Relaxed structures from a DFT study of these cases:
- tricarbonyl(trimethylenemethane)ruthenium adsorbed on a full inhibitor layer of butanal (bound by butanal → C4H7O* + ½ H2; 5.9 per nm²) on bare Mo(110)
- the reaction Ru(tmm)(CO)3 → C7H5O3Ru* + H* (by C-H scission; Ru(tmm)(CO)3 = tricarbonyl(trimethylenemethane)ruthenium) at a full inhibitor layer of butanal (bound by butanal → C4H7O* + ½ H2; 5.9 per nm²) on bare Mo(110)
- the reaction [C4H7O]* + Ru(tmm)(CO)3 → [C4H7O]Ru(tmm)(CO)2* + CO (Ru(tmm)(CO)3 = tricarbonyl(trimethylenemethane)ruthenium) at a full inhibitor layer of butanal (bound by butanal → C4H7O* + ½ H2; 5.9 per nm²) on bare Mo(110)
- tricarbonyl(trimethylenemethane)ruthenium adsorbed on a full inhibitor layer of butanal (bound by butanal → C4H7O* + ½ H2; 5.9 per nm²), less one molecule per cell, on bare Mo(110)
- the reaction Ru(tmm)(CO)3 → Ru(tmm)(CO)2* + CO* (Ru(tmm)(CO)3 = tricarbonyl(trimethylenemethane)ruthenium) at a full inhibitor layer of butanal (bound by butanal → C4H7O* + ½ H2; 5.9 per nm²), less one molecule per cell, on bare Mo(110)
- the reaction Ru(tmm)(CO)3 → C7H5O3Ru* + H* (by C-H scission; Ru(tmm)(CO)3 = tricarbonyl(trimethylenemethane)ruthenium) at a full inhibitor layer of butanal (bound by butanal → C4H7O* + ½ H2; 5.9 per nm²), less one molecule per cell, on bare Mo(110)
- the reaction [C4H7O]* + Ru(tmm)(CO)3 → [C4H7O]Ru(tmm)(CO)2* + CO (Ru(tmm)(CO)3 = tricarbonyl(trimethylenemethane)ruthenium) at a full inhibitor layer of butanal (bound by butanal → C4H7O* + ½ H2; 5.9 per nm²), less one molecule per cell, on bare Mo(110)

They can include metastable forms and reference structures, such as a clean host or a free molecule. Learned potentials proposed many of the starting structures, and made any amorphous part.

A slab (C39H62Mo88O11Ru), relaxed in r2SCAN+rVV10 with the first 44 atoms held:
201
Lattice="12.9631 0 0 -6.1003 11.8623 0 0 0 30" pbc="T T F"
Mo 6.482 0 6
Mo 9.15 0.539 6
Mo 11.819 1.078 6
Mo 1.525 1.618 6
Mo 4.194 2.157 6
Mo 6.863 2.696 6
Mo 9.532 3.235 6
Mo -0.762 3.774 6
Mo 1.906 4.314 6
Mo 4.575 4.853 6
Mo 7.244 5.392 6
Mo -3.05 5.931 6
Mo -0.381 6.47 6
Mo 2.288 7.01 6
Mo 4.957 7.549 6
Mo 7.625 8.088 6
Mo -2.669 8.627 6
Mo 0 9.166 6
Mo 2.669 9.706 6
Mo 5.338 10.245 6
Mo -4.957 10.784 6
Mo -2.288 11.323 6
Mo 0 0 8.223
Mo 2.669 0.539 8.223
Mo 5.338 1.078 8.223
Mo 8.007 1.618 8.223
Mo 10.676 2.157 8.223
Mo 0.381 2.696 8.223
Mo 3.05 3.235 8.223
Mo 5.719 3.774 8.223
Mo 8.388 4.314 8.223
Mo -1.906 4.853 8.223
Mo 0.763 5.392 8.223
Mo 3.431 5.931 8.223
Mo 6.1 6.47 8.223
Mo 8.769 7.01 8.223
Mo -1.525 7.549 8.223
Mo 1.144 8.088 8.223
Mo 3.813 8.627 8.223
Mo 6.482 9.166 8.223
Mo -3.813 9.706 8.223
Mo -1.144 10.245 8.223
Mo 1.525 10.784 8.223
Mo 4.194 11.323 8.223
Mo 1.52 1.582 10.414
Mo 4.184 2.17 10.44
Mo 9.559 3.242 10.379
Mo 2.283 7.032 10.434
Mo 7.63 8.085 10.436
Mo -4.956 10.74 10.428
Mo -2.277 11.336 10.427
Mo 6.475 0.006 10.472
Mo 9.132 0.518 10.486
Mo 11.819 1.06 10.457
Mo 6.86 2.684 10.491
Mo -0.747 3.771 10.47
Mo 1.896 4.306 10.456
Mo 4.575 4.849 10.471
Mo 7.243 5.404 10.469
Mo -3.048 5.93 10.467
Mo -0.387 6.454 10.514
Mo 4.944 7.56 10.452
Mo -2.681 8.608 10.482
Mo -0.015 9.189 10.451
Mo 2.66 9.726 10.473
Mo 5.327 10.22 10.47
Mo 2.669 0.524 12.539
Mo 10.617 2.176 12.522
Mo 6.184 6.478 12.531
Mo -3.77 9.757 12.54
Mo -0.028 0.071 12.593
Mo 7.993 1.731 12.593
Mo 2.96 3.144 12.557
Mo 8.434 4.291 12.589
Mo 3.409 5.92 12.587
Mo 6.48 9.094 12.636
Mo 5.244 1.054 12.702
Mo 0.413 2.659 12.709
Mo 5.582 3.819 12.727
Mo 0.797 5.418 12.661
Mo -1.536 7.534 12.691
Mo 1.155 8.001 12.7
Mo 3.809 8.571 12.689
Mo -1.19 10.223 12.659
Mo 1.58 10.742 12.688
Mo -1.963 4.862 12.769
Mo 8.824 6.918 12.812
Mo 4.266 11.345 12.759
H -0.413 8.738 13.689
O 7.186 0.508 14.059
O -0.223 4.255 14.133
O 3.863 4.336 14.051
O 8.217 8.685 14.055
O 6.175 5.283 14.236
O 10.477 0.957 14.292
O 3.804 7.205 14.28
O 3.038 10.525 14.308
C -2.455 6.574 14.419
C 11.664 0.279 14.53
C 7.512 4.968 14.487
C 2.552 7.755 14.549
C -0.11 1.146 14.566
C 7.718 3.512 14.616
H -2.524 5.439 14.589
C 5.997 0.817 14.712
H 6.709 3.069 14.663
H 1.751 5.815 14.694
C 1.397 6.869 14.654
H -0.525 10.624 14.65
C -1.059 11.615 14.682
H -0.503 2.138 14.822
C 7.297 9.092 14.974
H -4.565 11.754 15.086
H 7.972 5.636 15.209
H 6.295 7.239 15.183
H 2.603 8.543 15.294
H 7.442 10.105 15.333
H 5.488 11.378 15.304
H 1.75 1.573 15.434
C 3.93 4.394 15.428
C 1.02 0.763 15.5
H 3.523 2.414 15.549
C 0.091 4.091 15.464
C 6.335 8.285 15.467
H -1.918 9.013 15.51
H 6.098 1.498 15.551
H 8.721 1.887 15.612
H 1.14 3.837 15.621
C -2.957 7.139 15.644
H -2.868 10.907 15.577
C 3.003 10.851 15.624
H 3.531 0.734 15.825
C 8.537 2.953 15.768
H 9.53 3.41 15.78
H 4.169 5.381 15.806
C -2.084 11.628 15.791
H -0.359 6.655 15.908
C 0.599 7.175 15.915
H 0.361 8.242 15.942
H 3.922 11.264 16.009
C 3.721 3.298 16.146
C -2.709 8.502 16.052
H 1.042 10.27 16.076
H -1.809 4.441 16.242
H 4.381 8.723 16.188
H -3.574 9.131 16.231
C -0.781 4.177 16.461
C 5.411 8.726 16.549
C 1.98 10.662 16.458
H 9.262 5.365 16.687
C 9.246 6.45 16.689
H 5.64 9.756 16.837
H 8.248 6.84 16.888
C 0.676 0.513 16.964
H 6.858 2.633 17.114
C 7.823 3.15 17.107
H 1.727 5.733 17.065
C 1.424 6.781 17.139
H -0.937 10.386 17.147
H 6.794 11.586 17.092
H 2.334 7.384 17.214
C -1.463 11.34 17.153
H 7.62 4.205 17.309
H 5.357 0.252 17.425
H 0.28 1.413 17.43
H 1.567 0.209 17.52
H 5.306 6.777 17.48
C 3.754 3.139 17.629
H 9.65 0.681 17.834
C 5.503 7.811 17.769
H 4.394 2.28 17.866
H 8.412 2.752 17.936
C -0.435 3.93 17.891
C 2.063 10.965 17.922
H -2.223 11.291 17.936
H 2.756 2.834 17.974
H 0.569 3.5 17.964
Ru -2.323 7.486 17.968
H 11.407 2.075 18.064
H 5.247 4.619 18.127
H 0.869 6.9 18.069
H 3.59 5.22 18.237
H 6.492 7.853 18.228
H 4.219 10.961 18.244
H 1.22 11.606 18.203
C 4.227 4.352 18.412
H -0.392 4.887 18.424
C 3.358 11.619 18.384
H 10.509 3.51 18.538
H 4.767 8.095 18.524
H 1.901 10.04 18.487
C -1.472 3.037 18.569
C -3.604 8.586 18.724
C -0.88 8.467 18.781
O -4.378 9.307 19.184
H 9.404 0.003 19.445
C -2.325 6.19 19.387
O -0.131 9.066 19.416
H 4.223 4.146 19.483
H -1.223 2.86 19.616
O -2.46 5.518 20.31

A slab (C39H62Mo88O11Ru), relaxed in r2SCAN+rVV10 with the first 44 atoms held:
201
Lattice="12.9631 0 0 -6.1003 11.8623 0 0 0 30" pbc="T T F"
Mo 6.482 0 6
Mo 9.15 0.539 6
Mo 11.819 1.078 6
Mo 1.525 1.618 6
Mo 4.194 2.157 6
Mo 6.863 2.696 6
Mo 9.532 3.235 6
Mo -0.762 3.774 6
Mo 1.906 4.314 6
Mo 4.575 4.853 6
Mo 7.244 5.392 6
Mo -3.05 5.931 6
Mo -0.381 6.47 6
Mo 2.288 7.01 6
Mo 4.957 7.549 6
Mo 7.625 8.088 6
Mo -2.669 8.627 6
Mo 0 9.166 6
Mo 2.669 9.706 6
Mo 5.338 10.245 6
Mo -4.957 10.784 6
Mo -2.288 11.323 6
Mo 0 0 8.223
Mo 2.669 0.539 8.223
Mo 5.338 1.078 8.223
Mo 8.007 1.618 8.223
Mo 10.676 2.157 8.223
Mo 0.381 2.696 8.223
Mo 3.05 3.235 8.223
Mo 5.719 3.774 8.223
Mo 8.388 4.314 8.223
Mo -1.906 4.853 8.223
Mo 0.763 5.392 8.223
Mo 3.431 5.931 8.223
Mo 6.1 6.47 8.223
Mo 8.769 7.01 8.223
Mo -1.525 7.549 8.223
Mo 1.144 8.088 8.223
Mo 3.813 8.627 8.223
Mo 6.482 9.166 8.223
Mo -3.813 9.706 8.223
Mo -1.144 10.245 8.223
Mo 1.525 10.784 8.223
Mo 4.194 11.323 8.223
Mo 11.814 1.069 10.444
Mo 1.512 1.582 10.416
Mo 4.176 2.165 10.419
Mo 9.542 3.231 10.391
Mo 2.297 7.029 10.438
Mo 7.61 8.087 10.449
Mo 0.019 9.203 10.426
Mo -4.955 10.767 10.387
Mo -2.29 11.326 10.444
Mo 6.472 0.023 10.484
Mo 9.127 0.525 10.486
Mo 6.855 2.693 10.506
Mo -0.757 3.763 10.468
Mo 1.897 4.297 10.454
Mo 4.599 4.862 10.503
Mo 7.255 5.398 10.5
Mo 9.908 5.916 10.452
Mo -0.37 6.455 10.472
Mo 4.962 7.541 10.511
Mo -2.681 8.614 10.45
Mo 2.671 9.726 10.459
Mo 5.324 10.22 10.459
Mo 10.636 2.167 12.542
Mo -1.491 7.563 12.536
Mo 12.942 0.032 12.571
Mo 2.682 0.513 12.564
Mo 7.985 1.705 12.635
Mo 2.954 3.122 12.551
Mo 8.454 4.278 12.637
Mo 3.398 5.928 12.588
Mo 6.549 9.157 12.575
Mo -3.793 9.632 12.573
Mo -1.108 10.235 12.643
Mo 5.218 1.045 12.685
Mo 0.392 2.648 12.711
Mo 5.548 3.83 12.708
Mo -1.974 4.791 12.672
Mo 0.801 5.394 12.667
Mo 6.27 6.524 12.742
Mo 1.141 7.977 12.694
Mo 1.601 10.754 12.701
Mo 4.306 11.368 12.738
Mo 8.819 7.01 12.771
Mo 3.62 8.659 12.765
H -0.454 8.705 13.659
O 3.81 4.294 14.048
O -0.253 4.263 14.144
O 7.388 0.445 14.163
C -2.416 6.589 14.193
O 3.22 10.335 14.229
O 10.522 0.958 14.318
O 6.173 5.123 14.29
O 3.744 7.152 14.269
O 6.254 8.034 14.307
H -2.988 9.303 14.463
C 11.684 0.273 14.583
C -0.013 1.01 14.551
C 7.495 4.819 14.58
C 2.504 7.692 14.584
C -3.824 8.545 14.597
H -0.411 10.579 14.616
C 6.129 0.772 14.665
H 6.807 2.894 14.676
C 7.774 3.404 14.681
H -2.092 5.639 14.671
C 1.32 6.85 14.668
C -0.939 11.575 14.678
H -0.225 2.065 14.801
H 1.629 5.789 14.766
H 2.043 0.779 15.039
C -3.272 7.289 15.088
H 7.955 5.515 15.271
H -4.587 8.942 15.26
C 3.866 4.333 15.421
H 2.577 8.443 15.363
H -5.018 11.225 15.393
H 5.472 11.392 15.372
C 1.076 0.456 15.452
H 6.163 1.467 15.502
C 0.048 4.133 15.487
C 6.121 8.345 15.611
C 3.327 10.335 15.601
H 3.046 2.457 15.656
H 1.102 3.923 15.662
H 8.793 1.851 15.768
C 8.628 2.929 15.842
H 9.623 3.374 15.788
H 4.27 5.262 15.796
H -0.522 6.796 15.823
H 0.261 8.355 15.777
H 6.297 9.402 15.822
H -2.688 10.89 15.767
C 0.455 7.278 15.854
H 4.253 9.884 15.948
C -1.869 11.602 15.877
H 3.784 0.729 15.95
H 1.455 11.129 16.107
C 3.462 3.316 16.176
H -1.871 4.433 16.254
H 5.717 6.447 16.38
C 9.316 6.759 16.379
C -0.832 4.223 16.478
H 9.498 5.691 16.475
C 2.387 10.712 16.464
C 5.835 7.502 16.607
H 8.301 7.016 16.686
C 0.966 0.897 16.905
H 0.87 1.979 16.969
H -0.645 10.33 17.148
H 6.948 2.821 17.215
C 7.947 3.27 17.169
H 1.427 5.922 17.242
C 1.158 6.979 17.177
C -1.114 11.317 17.173
H 5.767 0.2 17.347
H 7.825 4.349 17.294
H 2.077 7.562 17.28
H 0.09 0.448 17.377
H 1.836 0.581 17.481
C 3.583 3.253 17.664
C -3.633 9.276 17.777
H 4.136 2.338 17.919
C -0.487 4.048 17.918
H 5.27 4.582 17.91
O -4.539 10.002 17.884
C 2.567 10.569 17.941
H 8.514 2.896 18.021
H 0.567 3.773 18.02
H 0.512 7.216 18.025
Ru -2.489 7.818 17.956
C 5.655 7.952 18.021
H -1.791 11.33 18.029
H 11.609 2.062 18.09
H 2.592 3.101 18.107
H 3.706 5.376 18.11
H 5.814 9.035 18.08
H 3.484 10.009 18.147
H 9.537 0.66 18.308
C 4.26 4.454 18.303
H 4.61 7.775 18.313
H 1.738 9.973 18.344
H -0.605 5.012 18.426
H 7.784 0.612 18.496
C -1.389 3.023 18.603
H 10.542 3.373 18.606
C 8.704 0.051 18.666
H 7.615 7.504 18.859
H 6.473 6.164 18.958
C 6.568 7.249 19.027
C -2.707 6.33 19.079
C -1.373 8.691 19.185
H 4.334 4.329 19.383
H -1.092 2.874 19.642
H 2.715 11.773 19.742
O 9.859 5.565 19.856
O -0.647 9.233 19.901
H 6.312 7.54 20.047

A slab (C32H56Mo88O8), relaxed in r2SCAN+rVV10 with the first 44 atoms held:
184
Lattice="12.9631 0 0 -6.1003 11.8623 0 0 0 27.5" pbc="T T F"
Mo 6.482 0 6
Mo 9.15 0.539 6
Mo 11.819 1.078 6
Mo 1.525 1.618 6
Mo 4.194 2.157 6
Mo 6.863 2.696 6
Mo 9.532 3.235 6
Mo -0.762 3.774 6
Mo 1.906 4.314 6
Mo 4.575 4.853 6
Mo 7.244 5.392 6
Mo -3.05 5.931 6
Mo -0.381 6.47 6
Mo 2.288 7.01 6
Mo 4.957 7.549 6
Mo 7.625 8.088 6
Mo -2.669 8.627 6
Mo 0 9.166 6
Mo 2.669 9.706 6
Mo 5.338 10.245 6
Mo -4.957 10.784 6
Mo -2.288 11.323 6
Mo 0 0 8.223
Mo 2.669 0.539 8.223
Mo 5.338 1.078 8.223
Mo 8.007 1.618 8.223
Mo 10.676 2.157 8.223
Mo 0.381 2.696 8.223
Mo 3.05 3.235 8.223
Mo 5.719 3.774 8.223
Mo 8.388 4.314 8.223
Mo -1.906 4.853 8.223
Mo 0.763 5.392 8.223
Mo 3.431 5.931 8.223
Mo 6.1 6.47 8.223
Mo 8.769 7.01 8.223
Mo -1.525 7.549 8.223
Mo 1.144 8.088 8.223
Mo 3.813 8.627 8.223
Mo 6.482 9.166 8.223
Mo -3.813 9.706 8.223
Mo -1.144 10.245 8.223
Mo 1.525 10.784 8.223
Mo 4.194 11.323 8.223
Mo 11.818 1.066 10.448
Mo 1.519 1.6 10.426
Mo 4.181 2.193 10.427
Mo 9.529 3.207 10.418
Mo 9.898 5.919 10.442
Mo 2.296 7.028 10.431
Mo 7.626 8.074 10.449
Mo -2.653 8.617 10.442
Mo -0.014 9.179 10.396
Mo -4.934 10.761 10.387
Mo 6.493 0.03 10.474
Mo 9.158 0.548 10.499
Mo 6.857 2.718 10.488
Mo -0.765 3.763 10.474
Mo 1.904 4.318 10.474
Mo 4.599 4.878 10.508
Mo 7.245 5.383 10.486
Mo -0.379 6.456 10.459
Mo 4.959 7.554 10.521
Mo 2.688 9.739 10.467
Mo 5.333 10.213 10.489
Mo -2.281 11.339 10.452
Mo -3.798 9.673 12.526
Mo 1.482 10.806 12.502
Mo -0.005 0.022 12.575
Mo 2.671 0.557 12.562
Mo 10.663 2.096 12.56
Mo 2.973 3.159 12.582
Mo 8.883 6.973 12.597
Mo -1.54 7.542 12.55
Mo 1.151 8.065 12.57
Mo 6.627 9.15 12.594
Mo -1.148 10.249 12.616
Mo 5.305 1.041 12.675
Mo 0.418 2.68 12.709
Mo 5.605 3.86 12.668
Mo 8.535 4.266 12.656
Mo -1.906 4.763 12.658
Mo 0.77 5.458 12.666
Mo 3.369 5.967 12.673
Mo 6.259 6.541 12.693
Mo 7.791 1.715 12.807
Mo 3.671 8.595 12.822
Mo 4.336 11.325 12.798
O -0.326 4.318 14.14
O 3.894 4.333 14.063
O 7.887 0.132 14.26
O 6.323 5.137 14.268
O 6.228 8.034 14.341
O 10.655 0.929 14.371
O 3.467 7.231 14.431
O 3.993 9.981 14.381
H -0.219 10.508 14.469
C -0.631 11.572 14.533
C 11.853 0.299 14.615
C 6.621 0.617 14.58
C 0.126 1.058 14.565
C 7.655 4.855 14.576
C 1.031 7.046 14.595
C 2.238 7.855 14.6
C 7.9 3.413 14.712
H -0.092 2.123 14.772
H 6.898 2.972 14.758
H 1.322 5.996 14.803
H 2.193 0.924 15.102
H 8.096 5.546 15.294
H -0.337 8.549 15.291
H 2.265 8.68 15.307
H 6.648 1.275 15.45
C 3.958 4.435 15.429
H -0.951 6.921 15.421
C 6.993 8.246 15.433
H 7.566 9.178 15.408
H -4.815 11.317 15.372
H 5.683 11.368 15.357
C 1.229 0.543 15.472
C -0.098 4.26 15.493
C -0.048 7.528 15.557
H -2.453 11.084 15.554
H 8.991 1.873 15.749
H 0.921 3.961 15.738
C 4.026 9.823 15.721
H 3.024 2.622 15.788
H 4.43 5.351 15.756
C -1.543 11.659 15.75
H 4.253 0.84 15.885
C 8.72 2.921 15.89
H 9.671 3.453 15.948
H 4.51 8.898 16.032
H -1.992 4.873 16.103
C 3.483 3.496 16.243
H 2.997 11.565 16.251
C -1.008 4.535 16.42
H 6.487 6.536 16.535
C 7.066 7.456 16.51
C 3.485 10.664 16.609
H -3.128 7.189 16.688
C 1.056 0.916 16.941
H -0.584 10.102 16.925
C 0.413 7.494 17.014
C -0.872 11.15 17.026
H 0.969 1.997 17.067
H 6.944 2.604 17.107
C 7.925 3.084 17.188
H 1.183 8.248 17.195
H 0.147 0.463 17.343
H 0.839 6.52 17.263
H 0.033 11.719 17.253
H 7.74 4.138 17.414
H 1.903 0.569 17.54
H 9.094 5.899 17.641
C 9.288 6.974 17.611
C 7.983 7.778 17.648
H 8.226 8.846 17.623
C 3.57 3.55 17.735
H -0.416 7.691 17.699
C -0.735 4.397 17.881
H -1.545 11.23 17.884
H 11.455 2.374 18.033
H 8.439 2.637 18.041
H 0.324 4.159 18.027
H 5.274 4.873 17.95
H 3.716 5.702 17.988
H 4.103 2.655 18.084
C 3.513 10.398 18.078
H 2.562 3.453 18.159
C 4.241 4.795 18.297
H 4.017 9.445 18.27
H -0.907 5.357 18.381
H 2.484 10.285 18.444
C -1.609 3.333 18.544
H 10.304 3.622 18.506
H -3.032 7.222 18.46
H 7.474 7.596 18.602
H 5.236 11.614 18.594
H 9.801 0.614 18.676
C 4.185 11.517 18.874
H 4.254 4.767 19.387
H -1.335 3.197 19.592
H 4.135 11.329 19.949
